Relaxed point defects in MgCdGe2As4 (I-4)

Each is one defect in a periodic cell, named by the atoms that it adds and removes. Nearby atoms may have rearranged, and its site needn't be the most stable one. Unless it was free, the lattice is the bulk crystal's, which may come from another functional.

One interstitial H atom (As24Cd6Ge12HMg6, charge +1), loosely relaxed in r2SCAN+rVV10:
49
Lattice="2.9747 -8.9241 -5.571 2.9747 8.9241 -5.571 8.9241 -2.9747 5.571" pbc="T T T"
Cd 5.937 -2.923 -8.356
As 4.409 1.37 -6.988
As 4.46 -4.584 -6.944
As 7.458 -1.288 -6.946
Mg 3.002 -8.897 -5.573
Ge 5.935 -5.922 -5.563
Mg 8.883 -2.964 -5.599
Ge 5.846 -0.033 -5.649
Mg 3.001 3.023 -5.56
As 10.626 -1.55 -4.305
As 7.087 1.655 -4.31
As 4.613 -7.421 -4.184
As 7.287 -4.427 -4.2
As 13.247 -4.426 -4.232
As 4.594 -1.503 -4.177
As 4.607 4.527 -4.212
H 7.483 0.592 -3.273
Ge 5.958 -8.875 -2.784
Cd 3.012 -5.894 -2.761
Cd 8.933 -5.919 -2.786
Ge 5.971 -2.968 -2.791
Ge 11.912 -2.986 -2.828
Cd 2.977 0.06 -2.799
Ge 5.863 3.091 -2.736
Cd 9.331 -0.225 -2.532
As 10.482 -10.216 -1.371
As 7.447 -7.57 -1.359
As 10.442 -4.279 -1.379
As 1.514 -1.599 -1.365
As 7.426 -1.613 -1.361
As 4.473 1.676 -1.351
As 7.432 4.356 -1.384
As 4.528 -4.288 -1.316
As 10.489 1.74 -1.344
Ge 8.98 -8.887 -0.018
Mg 6.054 -5.924 0.041
Mg 11.897 -5.934 -0.017
Ge 8.947 -2.95 0
Ge 3.013 -2.922 0.005
Mg 5.959 0.041 0.007
Ge 8.9 3.002 -0.001
As 10.282 -7.388 1.388
As 7.624 -4.421 1.411
As 4.322 -1.413 1.388
As 10.274 -1.419 1.35
As 7.597 1.493 1.375
Ge 8.98 -5.892 2.778
Cd 5.97 -2.901 2.798
Ge 8.953 0.037 2.771

One interstitial H atom (As24Cd6Ge12HMg6, charge -1), loosely relaxed in r2SCAN+rVV10:
49
Lattice="2.9747 -8.9241 -5.571 2.9747 8.9241 -5.571 8.9241 -2.9747 5.571" pbc="T T T"
Ge 8.898 0.015 -8.355
Cd 5.923 2.972 -8.382
Cd 5.96 -2.928 -8.283
As 7.45 -1.279 -6.886
As 4.394 1.382 -6.912
As 4.481 -4.542 -6.813
Ge 11.898 -0.085 -5.618
Ge 5.896 0.035 -5.554
Mg 8.86 2.969 -5.563
Ge 5.942 -5.948 -5.521
Mg 8.877 -2.969 -5.529
Ge 5.899 5.961 -5.544
As 4.57 -7.484 -4.223
As 13.231 -4.417 -4.182
As 4.604 -1.51 -4.163
As 10.531 -1.517 -4.168
As 7.242 1.513 -4.16
As 4.578 4.453 -4.172
As 7.291 -4.473 -4.126
Ge 5.938 -2.986 -2.763
Ge 11.882 -2.972 -2.769
Cd 8.909 0.008 -2.765
Ge 5.937 3.016 -2.771
Ge 11.871 2.968 -2.814
Cd 8.934 -6.025 -2.735
Cd 2.997 -0.051 -2.668
As 10.537 -10.006 -1.514
As 4.429 -4.294 -1.362
As 10.424 -4.338 -1.361
As 10.383 1.695 -1.387
As 7.4 4.413 -1.407
As 7.376 -7.605 -1.327
As 7.404 -1.654 -1.345
As 1.389 -1.639 -1.322
As 4.492 1.672 -1.326
Mg 11.736 -11.791 -0.102
Ge 8.872 -3.052 -0.002
Mg 5.934 -0.015 0.037
Ge 8.874 3.065 -0.041
Mg 11.848 -5.945 0.074
Mg 11.784 0.05 0.052
As 10.325 -1.657 1.318
As 7.597 1.512 1.307
As 10.196 -7.44 1.359
As 7.513 -4.496 1.39
As 4.279 -1.472 1.4
H 10.513 1.156 1.432
Ge 9.446 0.367 2.349
Cd 6.047 -2.842 2.876

One interstitial H atom (As24Cd6Ge12HMg6, atomic moments summing to 0.5 μB), loosely relaxed in r2SCAN+rVV10:
49
Lattice="2.9747 -8.9241 -5.571 2.9747 8.9241 -5.571 8.9241 -2.9747 5.571" pbc="T T T"
Cd 5.919 -2.913 -8.332
As 4.363 1.467 -7.062
As 7.463 -1.268 -6.982
As 4.46 -4.587 -6.916
Ge 5.81 0.02 -5.714
Ge 5.962 -5.936 -5.565
Mg 3.014 -2.903 -5.571
Mg 8.83 -2.934 -5.599
Mg 2.999 3.038 -5.555
Mg 9.061 2.905 -5.422
As 10.576 -1.505 -4.335
As 7.085 1.628 -4.256
As 4.622 -7.426 -4.197
As 7.293 -4.438 -4.195
As 13.233 -4.399 -4.213
As 4.687 -1.531 -4.18
As 4.592 4.536 -4.179
H 7.219 0.513 -3.188
Ge 5.975 -8.897 -2.816
Cd 3.009 -5.86 -2.807
Cd 8.953 -5.914 -2.8
Ge 11.877 -2.923 -2.85
Cd 3.041 0.012 -2.843
Ge 5.914 -3.06 -2.729
Ge 5.896 3.124 -2.719
Cd 9.259 -0.145 -2.585
As 10.491 -10.228 -1.37
As 7.454 -7.569 -1.388
As 10.46 -4.267 -1.392
As 7.442 -1.657 -1.384
As 1.557 -1.612 -1.363
As 4.492 1.675 -1.37
As 10.492 1.751 -1.337
As 7.433 4.413 -1.337
As 4.512 -4.433 -1.187
Ge 8.98 -8.88 -0.039
Ge 3.022 -2.968 0.026
Ge 8.967 -2.943 -0.003
Mg 0.043 0.004 -0.005
Mg 5.998 0.033 -0.043
Ge 8.903 3.026 0
As 10.284 -7.349 1.34
As 4.355 -1.411 1.342
As 7.646 -4.418 1.418
As 10.3 -1.431 1.371
As 7.615 1.484 1.37
Ge 8.998 -5.888 2.787
Cd 5.967 -2.902 2.784
Ge 8.971 0.031 2.781

Ta in place of one Ge atom (As24Cd6Ge11Mg6Ta, charge +1), loosely relaxed in r2SCAN+rVV10:
48
Lattice="2.9747 -8.9241 -5.571 2.9747 8.9241 -5.571 8.9241 -2.9747 5.571" pbc="T T T"
Cd 5.902 -2.938 -8.317
Cd 5.947 2.954 -8.345
As 7.508 -1.248 -6.956
As 4.325 1.312 -6.97
As 4.44 -4.626 -6.92
Ge 5.933 -5.981 -5.574
Mg 8.847 -2.994 -5.576
Ta 5.903 0.005 -5.577
Mg 8.998 2.925 -5.515
As 10.497 -1.481 -4.274
As 4.605 -7.486 -4.203
As 7.271 -4.493 -4.19
As 13.209 -4.413 -4.2
As 4.689 -1.621 -4.184
As 7.206 1.581 -4.189
As 4.586 4.507 -4.17
Ge 6.036 -8.902 -2.856
Cd 8.961 -5.967 -2.807
Ge 11.782 -2.973 -2.849
Cd 2.999 -0.007 -2.83
Cd 8.913 0.016 -2.802
Ge 5.963 -3.105 -2.701
Ge 5.915 3.07 -2.736
As 10.468 -10.267 -1.371
As 7.457 -7.596 -1.379
As 10.414 -4.313 -1.364
As 1.514 -1.657 -1.396
As 7.428 -1.67 -1.389
As 4.485 1.646 -1.38
As 10.415 1.674 -1.394
As 4.479 -4.389 -1.285
As 7.42 4.346 -1.33
Ge 8.948 -8.945 -0.023
Mg 11.869 -5.959 0.009
Ge 2.985 -2.974 0.009
Ge 8.927 -2.971 0.005
Mg 0.019 -0.039 -0.024
Mg 5.98 0.003 -0.043
Mg 11.888 0.065 -0.001
Ge 8.921 2.98 0.008
As 4.362 -1.473 1.338
As 10.258 -7.442 1.385
As 7.61 -4.469 1.394
As 10.283 -1.459 1.353
As 7.61 1.447 1.357
Ge 8.943 -5.95 2.774
Cd 5.961 -2.967 2.803
Ge 8.948 -0.009 2.776

Ta in place of one Ge atom (As24Cd6Ge11Mg6Ta, charge -1, atomic moments summing to 1.2 μB), loosely relaxed in r2SCAN+rVV10:
48
Lattice="2.9747 -8.9241 -5.571 2.9747 8.9241 -5.571 8.9241 -2.9747 5.571" pbc="T T T"
Cd 5.937 -2.93 -8.368
Cd 5.93 2.93 -8.327
As 7.508 -1.306 -7.007
As 4.343 1.317 -6.965
As 4.434 -4.588 -6.94
Ge 5.918 -5.949 -5.569
Mg 8.816 -2.968 -5.578
Ta 5.93 -0.01 -5.568
Mg 2.983 3 -5.577
Ge 5.97 5.918 -5.558
Mg 2.982 8.903 -5.56
Mg 8.987 2.906 -5.505
As 10.478 -1.48 -4.276
As 4.619 -7.476 -4.196
As 7.254 -4.463 -4.174
As 13.19 -4.41 -4.2
As 7.248 1.576 -4.164
As 4.601 4.465 -4.181
As 4.626 -1.598 -4.147
Ge 6.017 -8.967 -2.867
Cd 8.945 -5.954 -2.813
Ge 11.806 -2.925 -2.844
Cd 3.004 -0.017 -2.773
Cd 8.912 0.034 -2.805
Cd 8.926 5.949 -2.782
Ge 5.912 -3.063 -2.711
Ge 5.961 3.051 -2.736
As 10.459 -10.262 -1.376
As 7.44 -7.605 -1.406
As 10.43 -4.31 -1.377
As 7.45 -1.687 -1.394
As 10.431 1.649 -1.368
As 4.48 1.689 -1.369
As 4.485 -4.41 -1.285
As 1.492 -1.665 -1.349
As 7.403 4.378 -1.311
Mg 5.995 0.013 -0.099
Ge 8.923 -8.94 -0.028
Mg 11.88 -5.939 0.024
Ge 8.943 -2.979 0.009
Ge 8.923 2.994 -0.01
As 4.395 -1.472 1.285
As 7.599 1.454 1.343
As 10.264 -7.445 1.373
As 7.618 -4.487 1.396
As 10.287 -1.464 1.381
Ge 8.95 -5.969 2.788
Ge 8.943 0.007 2.775

Ta in place of one Ge atom (As24Cd6Ge11Mg6Ta, charge -3), loosely relaxed in r2SCAN+rVV10:
48
Lattice="2.9747 -8.9241 -5.571 2.9747 8.9241 -5.571 8.9241 -2.9747 5.571" pbc="T T T"
Mg 5.958 -0.014 -11.11
Cd 5.935 -2.923 -8.456
Ge 8.957 -0.13 -8.434
Cd 5.919 2.889 -8.314
As 4.411 -4.516 -6.963
As 7.415 -1.347 -6.968
As 4.336 1.277 -6.969
Ge 5.858 -5.928 -5.569
Mg 8.758 -2.991 -5.597
Ta 5.902 -0.009 -5.579
Mg 3.016 2.967 -5.568
Ge 5.993 5.876 -5.551
Mg 2.964 -2.91 -5.541
Mg 9.04 2.908 -5.514
As 10.445 -1.494 -4.346
As 7.266 1.547 -4.272
As 4.615 -7.486 -4.18
As 7.203 -4.446 -4.175
As 13.158 -4.406 -4.243
As 4.622 4.431 -4.179
As 4.586 -1.504 -4.142
Cd 8.9 -5.963 -2.852
Ge 11.772 -2.927 -2.876
Cd 8.882 0.008 -2.873
Ge 11.924 2.904 -2.768
Ge 5.856 -3.032 -2.713
Cd 2.977 0.001 -2.677
Ge 5.998 2.993 -2.743
As 10.478 -10.257 -1.385
As 7.436 -7.635 -1.426
As 10.407 -4.34 -1.399
As 7.461 -1.694 -1.413
As 10.43 1.561 -1.378
As 4.484 -4.46 -1.279
As 1.472 -1.704 -1.306
As 4.475 1.725 -1.326
As 7.38 4.402 -1.319
Mg 6 0.007 -0.148
Ge 8.918 2.976 -0.064
Ge 8.929 -8.941 -0.039
Ge 8.96 -2.971 0.01
As 4.432 -1.491 1.241
As 7.581 1.446 1.31
As 10.294 -7.449 1.369
As 7.642 -4.486 1.421
As 10.302 -1.45 1.41
Cd 5.949 -2.97 2.789
Ge 8.942 0.043 2.765

Ta in place of one Ge atom (As24Cd6Ge11Mg6Ta, charge -2, atomic moments summing to 0.6 μB), loosely relaxed in r2SCAN+rVV10:
48
Lattice="2.9747 -8.9241 -5.571 2.9747 8.9241 -5.571 8.9241 -2.9747 5.571" pbc="T T T"
Mg 5.951 -0.012 -11.114
Cd 5.921 -2.899 -8.362
Cd 5.912 2.917 -8.293
As 7.474 -1.303 -6.966
As 4.422 -4.563 -6.929
As 4.334 1.324 -6.906
Mg 8.776 -2.965 -5.562
Ta 5.922 0.005 -5.563
Mg 2.98 3.026 -5.551
Ge 5.893 -5.936 -5.542
Mg 8.999 2.906 -5.5
Ge 5.97 5.908 -5.544
As 10.455 -1.467 -4.293
As 4.604 -7.464 -4.179
As 7.226 -4.448 -4.154
As 13.168 -4.387 -4.192
As 4.613 -1.55 -4.161
As 7.236 1.587 -4.201
As 4.59 4.486 -4.154
Ge 6.005 -8.992 -2.862
Cd 8.932 -5.932 -2.812
Ge 11.797 -2.883 -2.83
Cd 8.89 0.057 -2.829
Ge 11.921 2.96 -2.769
Cd 8.913 5.962 -2.78
Ge 5.869 -3.039 -2.695
Cd 3.014 -0.004 -2.733
Ge 5.958 3.048 -2.721
As 10.452 -10.254 -1.365
As 7.44 -7.596 -1.411
As 10.427 -4.3 -1.37
As 7.466 -1.678 -1.4
As 10.418 1.648 -1.364
As 4.473 -4.43 -1.255
As 1.488 -1.66 -1.328
As 4.473 1.707 -1.322
As 7.386 4.41 -1.296
Mg 6.013 0.015 -0.107
Ge 8.912 -8.925 -0.023
Mg 11.874 -5.911 0.037
Ge 8.949 -2.96 0.017
Ge 8.912 3.013 -0.011
As 4.412 -1.47 1.256
As 10.265 -7.44 1.387
As 7.621 -4.474 1.405
As 10.293 -1.452 1.407
As 7.594 1.467 1.351
Ge 8.938 0.021 2.787

Ta in place of one Ge atom (As24Cd6Ge11Mg6Ta, atomic moments summing to 0.7 μB), loosely relaxed in r2SCAN+rVV10:
48
Lattice="2.9747 -8.9241 -5.571 2.9747 8.9241 -5.571 8.9241 -2.9747 5.571" pbc="T T T"
Cd 5.91 -2.935 -8.335
Cd 5.943 2.943 -8.322
As 7.512 -1.279 -7.005
As 4.332 1.309 -6.968
As 4.435 -4.614 -6.924
Ge 5.923 -5.971 -5.565
Mg 8.819 -2.981 -5.576
Ta 5.922 -0.015 -5.583
Ge 5.967 5.932 -5.558
Mg 2.989 8.893 -5.575
Mg 8.987 2.905 -5.502
As 10.494 -1.483 -4.286
As 4.612 -7.482 -4.193
As 7.264 -4.487 -4.181
As 13.196 -4.411 -4.198
As 4.661 -1.605 -4.154
As 7.203 1.578 -4.181
As 4.585 4.496 -4.174
Ge 6.042 -8.935 -2.859
Cd 8.956 -5.96 -2.809
Ge 11.792 -2.946 -2.845
Cd 3.004 -0.014 -2.798
Cd 8.91 0.031 -2.821
Cd 8.928 5.952 -2.775
Ge 5.936 -3.087 -2.71
Ge 5.928 3.066 -2.736
As 10.465 -10.268 -1.374
As 7.456 -7.593 -1.388
As 10.421 -4.312 -1.372
As 1.504 -1.66 -1.369
As 7.446 -1.678 -1.403
As 4.48 1.668 -1.369
As 10.415 1.67 -1.387
As 4.489 -4.402 -1.273
As 7.406 4.365 -1.316
Mg 5.995 0.005 -0.077
Ge 8.943 -8.937 -0.027
Mg 11.878 -5.939 0.02
Ge 8.933 -2.974 0.003
Mg 11.899 0.052 -0.007
Ge 8.916 2.99 0.003
As 4.387 -1.471 1.302
As 10.266 -7.442 1.384
As 7.612 -4.477 1.391
As 10.289 -1.466 1.364
As 7.606 1.449 1.353
Ge 8.948 -5.953 2.781
Ge 8.948 -0.007 2.775

Ta in place of one Ge atom (As24Cd6Ge11Mg6Ta, charge +1), relaxed in HSE06:
48
Lattice="2.9747 -8.9241 -5.571 2.9747 8.9241 -5.571 8.9241 -2.9747 5.571" pbc="T T T"
Cd 5.914 -3.002 -8.33
Cd 5.895 2.994 -8.285
As 7.506 -1.387 -6.991
As 4.403 -4.628 -6.946
As 4.429 1.29 -6.889
Mg 2.982 -8.907 -5.579
Mg 8.955 -3.052 -5.633
Ge 5.951 -0.128 -5.636
Ge 11.869 0.007 -5.564
Ge 5.842 -5.936 -5.508
Mg 8.875 2.949 -5.475
Mg 3.006 2.983 -5.504
As 7.276 -4.465 -4.222
As 13.263 -4.427 -4.18
As 4.635 -1.576 -4.212
As 10.574 -1.562 -4.229
As 7.205 1.354 -4.164
As 4.71 4.544 -4.219
As 4.558 -7.448 -4.134
Cd 3.002 -0.021 -2.875
Ge 5.955 -8.896 -2.784
Cd 8.905 -5.971 -2.786
Ge 5.973 -3.013 -2.787
Ge 11.898 -2.989 -2.773
Cd 9.023 -0.041 -2.759
Ta 5.954 2.971 -2.811
As 10.413 -4.311 -1.379
As 7.424 -1.651 -1.391
As 1.48 -1.594 -1.409
As 10.482 1.648 -1.361
As 4.388 1.734 -1.387
As 7.541 4.231 -1.425
As 10.425 -10.225 -1.341
As 7.388 -7.569 -1.333
As 4.494 -4.306 -1.346
Ge 3.025 -2.867 -0.069
Mg 5.956 0.052 -0.101
Mg 11.852 -5.964 -0.003
Ge 8.913 -2.981 -0.011
Ge 9.007 2.946 0.052
As 4.327 -1.381 1.343
As 10.23 -7.425 1.388
As 7.583 -4.468 1.385
As 10.232 -1.462 1.364
As 7.59 1.47 1.353
Cd 5.97 -2.872 2.74
Ge 8.934 -5.927 2.778
Ge 8.897 -0.012 2.774

Ta in place of one Ge atom (As24Cd6Ge11Mg6Ta, atomic moments summing to 0.7 μB), relaxed in HSE06:
48
Lattice="2.9747 -8.9241 -5.571 2.9747 8.9241 -5.571 8.9241 -2.9747 5.571" pbc="T T T"
Mg 5.956 0.004 -11.129
Cd 5.935 -3.052 -8.347
Cd 5.879 2.987 -8.251
As 7.496 -1.413 -6.996
As 4.406 -4.648 -6.932
As 4.421 1.265 -6.868
Mg 8.957 -3.047 -5.614
Ge 5.982 -0.125 -5.624
Ge 11.873 -0.002 -5.561
Ge 5.852 -5.981 -5.51
Mg 8.867 2.94 -5.495
Mg 3.004 3 -5.526
As 7.261 -4.468 -4.225
As 13.271 -4.454 -4.161
As 4.634 -1.576 -4.223
As 10.576 -1.558 -4.21
As 7.224 1.37 -4.185
As 4.701 4.52 -4.249
As 4.542 -7.45 -4.103
Cd 3.02 0.004 -2.879
Ge 5.948 -8.92 -2.782
Cd 8.901 -5.976 -2.802
Ge 5.966 -3.012 -2.792
Ge 11.907 -3.001 -2.772
Cd 9.005 -0.02 -2.773
Ta 5.939 2.957 -2.808
As 10.408 -4.319 -1.38
As 1.478 -1.573 -1.433
As 7.422 -1.65 -1.394
As 10.473 1.656 -1.367
As 7.502 4.238 -1.388
As 10.423 -10.246 -1.341
As 7.393 -7.584 -1.342
As 4.486 -4.288 -1.344
As 4.398 1.694 -1.347
Ge 2.987 -2.875 -0.068
Mg 5.95 0.038 -0.074
Mg 11.857 -5.973 -0.005
Ge 8.907 -2.982 -0.014
Ge 8.988 2.964 0.039
As 10.233 -1.455 1.349
As 4.317 -1.403 1.344
As 10.229 -7.426 1.394
As 7.57 -4.468 1.378
As 7.602 1.461 1.358
Ge 8.925 -5.921 2.776
Cd 5.932 -2.907 2.769
Ge 8.899 -0.021 2.78

Ta in place of one Ge atom (As24Cd6Ge11Mg6Ta, charge -1, atomic moments summing to 1.3 μB), relaxed in HSE06:
48
Lattice="2.9747 -8.9241 -5.571 2.9747 8.9241 -5.571 8.9241 -2.9747 5.571" pbc="T T T"
Mg 5.955 -0.004 -11.114
Cd 5.971 -3.065 -8.359
Ge 8.93 -0.013 -8.354
Cd 5.883 3.004 -8.251
As 7.506 -1.417 -6.984
As 4.433 -4.65 -6.914
As 4.429 1.276 -6.874
Mg 8.97 -3.031 -5.583
Ge 6.022 -0.083 -5.623
Ge 11.891 -0.002 -5.566
Mg 2.985 3.013 -5.569
Ge 5.883 -6.015 -5.513
Mg 8.886 2.95 -5.548
As 4.659 4.486 -4.276
As 7.256 -4.462 -4.224
As 4.65 -1.538 -4.236
As 10.582 -1.529 -4.192
As 7.266 1.426 -4.222
As 4.547 -7.452 -4.091
As 13.281 -4.463 -4.135
Cd 3.016 0.016 -2.866
Cd 8.915 -5.961 -2.812
Ge 5.962 -2.992 -2.797
Ge 11.916 -2.989 -2.777
Cd 8.962 0.005 -2.806
Ta 5.949 2.971 -2.793
As 7.419 -7.592 -1.364
As 10.413 -4.303 -1.378
As 1.462 -1.568 -1.448
As 7.426 -1.637 -1.389
As 4.41 1.656 -1.355
As 10.436 1.666 -1.378
As 7.495 4.283 -1.359
As 10.441 -10.248 -1.347
As 4.481 -4.263 -1.348
Ge 2.938 -2.896 -0.064
Mg 5.942 0.034 -0.051
Mg 11.881 -5.955 -0.009
Ge 8.91 -2.968 -0.014
Ge 8.978 2.998 0.041
As 4.306 -1.435 1.34
As 10.241 -1.443 1.344
As 10.237 -7.409 1.384
As 7.567 -4.461 1.363
As 7.615 1.468 1.362
Ge 8.906 -5.922 2.771
Cd 5.932 -2.923 2.791
Ge 8.919 -0.005 2.788

Ta in place of one Ge atom (As24Cd6Ge11Mg6Ta, charge -3, atomic moments summing to 1.1 μB), loosely relaxed in HSE06:
48
Lattice="2.9747 -8.9241 -5.571 2.9747 8.9241 -5.571 8.9241 -2.9747 5.571" pbc="T T T"
Mg 5.922 -0.011 -11.052
Ge 8.933 -0.052 -8.359
Cd 5.993 -3.135 -8.332
Cd 5.823 3.004 -8.197
As 7.555 -1.482 -7
As 4.428 -4.688 -6.89
As 4.4 1.256 -6.808
Mg 8.991 -3.038 -5.577
Ge 6.12 -0.06 -5.609
Ge 11.874 -0.005 -5.582
Mg 3.014 3.037 -5.565
Mg 8.832 2.969 -5.56
Ge 5.889 -6.103 -5.526
As 7.263 -4.487 -4.274
As 4.697 -1.58 -4.281
As 10.557 -1.507 -4.178
As 4.686 4.438 -4.246
As 13.282 -4.483 -4.055
As 7.259 1.548 -4.119
As 4.518 -7.46 -4.032
Cd 3.057 0.009 -2.97
Cd 8.891 -5.981 -2.813
Ge 5.979 -3.032 -2.827
Ge 11.909 -2.957 -2.76
Cd 8.977 0.079 -2.795
Ta 5.961 3.036 -2.712
As 1.421 -1.442 -1.497
As 10.415 -4.323 -1.388
As 4.474 -4.245 -1.357
As 7.445 -1.634 -1.442
As 4.442 1.607 -1.416
As 10.422 -10.305 -1.337
As 7.373 -7.584 -1.349
As 10.471 1.687 -1.343
As 7.529 4.331 -1.344
Ge 8.909 -2.967 -0.05
Ge 2.867 -2.872 -0.109
Mg 5.981 0.036 -0.084
Mg 11.886 -5.976 -0.003
Ge 8.984 3.003 0.07
As 7.556 -4.458 1.313
As 4.302 -1.4 1.265
As 10.233 -1.427 1.296
As 10.207 -7.398 1.39
As 7.623 1.438 1.395
Cd 5.9 -2.912 2.716
Ge 8.893 -5.87 2.779
Ge 8.916 -0.049 2.814

Ta in place of one Ge atom (As24Cd6Ge11Mg6Ta, charge -2, atomic moments summing to 0.6 μB), relaxed in HSE06:
48
Lattice="2.9747 -8.9241 -5.571 2.9747 8.9241 -5.571 8.9241 -2.9747 5.571" pbc="T T T"
Mg 5.945 0.003 -11.08
Cd 5.958 -3.091 -8.341
Ge 8.919 -0.031 -8.349
Cd 5.841 3.009 -8.214
As 7.512 -1.444 -6.986
As 4.422 -4.666 -6.895
As 4.413 1.259 -6.843
Mg 8.98 -3.041 -5.595
Ge 6.076 -0.056 -5.603
Ge 11.869 0.008 -5.556
Mg 3.006 3.028 -5.557
Ge 5.884 -6.056 -5.51
Mg 8.848 2.965 -5.531
As 4.674 -1.546 -4.258
As 7.263 -4.466 -4.244
As 10.561 -1.524 -4.186
As 4.661 4.482 -4.239
As 13.282 -4.469 -4.106
As 7.269 1.48 -4.127
As 4.524 -7.445 -4.044
Cd 3.033 0.01 -2.905
Cd 8.896 -5.966 -2.806
Ge 5.972 -3.002 -2.813
Ge 11.909 -2.98 -2.774
Cd 8.974 0.019 -2.785
Ta 5.949 3.006 -2.767
As 1.444 -1.522 -1.464
As 10.406 -4.306 -1.376
As 4.474 -4.245 -1.357
As 7.428 -1.641 -1.394
As 4.424 1.645 -1.392
As 10.453 1.671 -1.359
As 7.507 4.297 -1.376
As 10.423 -10.253 -1.325
As 7.387 -7.587 -1.349
Ge 2.907 -2.885 -0.074
Mg 5.951 0.05 -0.068
Mg 11.883 -5.953 -0.005
Ge 8.909 -2.962 -0.013
Ge 8.979 3.005 0.049
As 4.301 -1.406 1.31
As 10.239 -1.428 1.338
As 10.222 -7.394 1.391
As 7.554 -4.449 1.36
As 7.612 1.466 1.377
Ge 8.893 -5.899 2.78
Cd 5.913 -2.895 2.771
Ge 8.906 -0.011 2.802
